Relaxed structures: C2/m BiSe2(10-1) on Immm Sr2PdO3(001)

1 cell of BiSe2(10-1) on 4 of Sr2PdO3(001), with [010] along [010]; the film is strained by +4.6% and −4.1% in the plane and +0.1% along its normal. The learned potential PET-MAD placed the film on the substrate, for up to three pairs of terminations. DFT then relaxed up to 6 Å on each side of the interface, with the rest of the substrate held and the rest of the film rigid, and the same atoms of each slab alone.

The interface (16 Bi, 48 O, 16 Pd, 32 Se and 32 Sr atoms), relaxed in r2SCAN+rVV10:
144
Lattice="0 3.9924 0 -14.0734 0 0 0 0 64" pbc="T T F"
O -12.312 1.996 7.458
O -8.794 1.996 7.458
O -5.276 1.996 7.458
O -1.757 1.996 7.458
Sr -10.558 3.991 7.597
Sr -7.04 3.991 7.597
Sr -3.522 3.991 7.597
Sr -0.003 3.991 7.597
O -12.321 3.991 9.414
O -8.802 3.991 9.414
O -5.284 3.991 9.414
O -1.766 3.991 9.414
Pd -12.312 1.994 9.496
Pd -8.794 1.994 9.496
Pd -5.275 1.994 9.496
Pd -1.757 1.994 9.496
Sr -10.558 3.992 11.36
Sr -7.039 3.992 11.36
Sr -3.521 3.992 11.36
Sr -0.003 3.992 11.36
O -12.313 1.995 11.545
O -8.795 1.995 11.545
O -5.276 1.995 11.545
O -1.758 1.995 11.545
O -10.555 0 13.824
O -7.037 0 13.824
O -3.518 0 13.824
O 0 0 13.824
Sr -12.314 1.996 13.994
Sr -8.796 1.996 13.994
Sr -5.277 1.996 13.994
Sr -1.759 1.996 13.994
Pd -10.555 0 15.873
Pd -7.037 0 15.873
Pd -3.518 0 15.873
Pd 0 0 15.873
O -10.555 1.996 15.873
O -7.037 1.996 15.873
O -3.518 1.996 15.873
O 0 1.996 15.873
Sr -12.314 1.996 17.752
Sr -8.796 1.996 17.752
Sr -5.277 1.996 17.752
Sr -1.759 1.996 17.752
O -10.555 0 17.922
O -7.037 0 17.922
O -3.518 0 17.922
O 0 0 17.922
O -12.314 1.996 20.213
O -8.796 1.996 20.213
O -5.277 1.996 20.213
O -1.759 1.996 20.213
Sr -10.555 0 20.383
Sr -7.037 0 20.383
Sr -3.518 0 20.383
Sr 0 0 20.383
O -12.314 0 22.262
O -8.796 0 22.262
O -5.277 0 22.262
O -1.759 0 22.262
Pd -12.314 1.996 22.262
Pd -8.796 1.996 22.262
Pd -5.277 1.996 22.262
Pd -1.759 1.996 22.262
Sr -10.555 0 24.142
Sr -7.037 0 24.142
Sr -3.518 0 24.142
Sr 0 0 24.142
O -12.314 1.996 24.311
O -8.796 1.996 24.311
O -5.277 1.996 24.311
O -1.759 1.996 24.311
O -14.039 3.988 26.528
O -7.076 0.007 26.563
O -3.506 3.991 26.584
O -10.524 3.992 26.7
Sr -12.348 1.992 26.778
Sr -8.773 1.999 26.776
Sr -5.271 2 26.78
Sr -1.801 1.993 26.759
Pd -7.082 0.015 28.621
Pd -14.038 3.982 28.575
O -6.944 2.012 28.695
O -3.645 1.993 28.711
O -0.137 1.987 28.651
Pd -10.488 3.985 28.735
Pd -3.481 3.989 28.655
O -10.697 1.989 28.805
Sr -12.518 2.008 30.526
Sr -8.669 2.045 30.536
O -7.054 0.019 30.634
Sr -5.259 1.994 30.637
Sr -1.816 1.986 30.579
O -14.041 3.979 30.57
O -3.513 3.988 30.677
O -10.536 3.968 30.906
Bi -10.669 0.402 33.136
Se -0.208 1.604 33.3
Se -8.225 1.432 33.593
Se -3.623 1.575 34.579
Bi -1.284 3.547 34.911
Se -10.107 2.509 35.046
Se -12.384 3.531 36.186
Se -4.596 1.521 36.752
Bi -6.831 3.513 36.935
Se -1.074 1.546 37.344
Se -8.795 1.496 37.833
Bi -12.547 1.568 38.234
Bi -2.23 3.542 39.118
Se -5.996 3.526 39.514
Se -13.745 3.509 40.107
Bi -7.928 1.525 40.416
Se -10.17 3.528 40.535
Se -2.345 1.568 41.264
Se -4.546 1.495 42.112
Se -10.796 3.531 42.839
Bi -13.032 1.527 42.963
Se -7.22 3.543 43.273
Se -0.889 3.524 43.866
Bi -4.662 3.51 44.26
Bi -8.342 1.546 45.126
Se -12.108 1.53 45.522
Se -5.783 1.512 46.115
Bi -14.04 3.521 46.424
Se -2.209 1.532 46.542
Se -8.456 3.564 47.271
Se -10.658 3.492 48.12
Se -2.835 1.535 48.847
Bi -5.071 3.523 48.971
Se -13.332 1.547 49.281
Se -7.001 1.528 49.874
Bi -10.774 1.514 50.268
Bi -0.38 3.542 51.134
Se -4.156 3.538 51.52
Se -11.919 3.481 52.105
Bi -6.116 1.56 52.496
Se -8.335 3.562 52.516
Se -0.473 1.574 53.333
Se -2.718 1.245 54.033
Se -9.185 3.499 54.728
Bi -11.431 1.472 54.824
Se -5.591 3.694 55.278
Bi -3.194 3.274 55.946
Se -12.173 3.472 56.546

The strained slab of C2/m BiSe2(10-1) alone (16 Bi and 32 Se atoms), relaxed in r2SCAN+rVV10:
48
Lattice="0 3.9924 0 -14.0734 0 0 0 0 38.4" pbc="T T F"
Se -9.273 3.446 6.846
Bi -10.962 1.453 7.678
Se -0.538 1.521 7.995
Se -3.737 1.522 9.597
Bi -1.445 3.517 9.664
Se -10.549 3.473 9.813
Se -12.51 3.508 11.155
Se -4.596 1.517 11.809
Bi -6.826 3.512 11.92
Se -1.061 1.527 12.311
Se -8.808 1.517 12.776
Bi -12.562 1.514 13.282
Bi -2.243 3.532 14.079
Se -6.01 3.515 14.475
Se -13.758 3.498 15.067
Bi -7.942 1.514 15.377
Se -10.184 3.518 15.495
Se -2.358 1.558 16.224
Se -4.559 1.485 17.073
Se -10.81 3.521 17.799
Bi -13.046 1.516 17.924
Se -7.233 3.533 18.233
Se -0.903 3.513 18.827
Bi -4.676 3.5 19.22
Bi -8.355 1.536 20.087
Se -12.122 1.519 20.483
Se -5.797 1.502 21.075
Bi -14.054 3.51 21.385
Se -2.222 1.522 21.503
Se -8.47 3.554 22.232
Se -10.671 3.481 23.08
Se -2.848 1.525 23.807
Bi -5.084 3.513 23.932
Se -13.345 1.537 24.241
Se -7.015 1.517 24.834
Bi -10.787 1.504 25.228
Bi -0.394 3.532 26.095
Se -4.17 3.528 26.48
Se -11.932 3.47 27.066
Bi -6.129 1.55 27.456
Se -8.348 3.552 27.476
Se -0.486 1.564 28.293
Se -2.732 1.235 28.994
Se -9.199 3.489 29.689
Bi -11.445 1.462 29.784
Se -5.604 3.683 30.238
Bi -3.207 3.263 30.906
Se -12.186 3.462 31.506
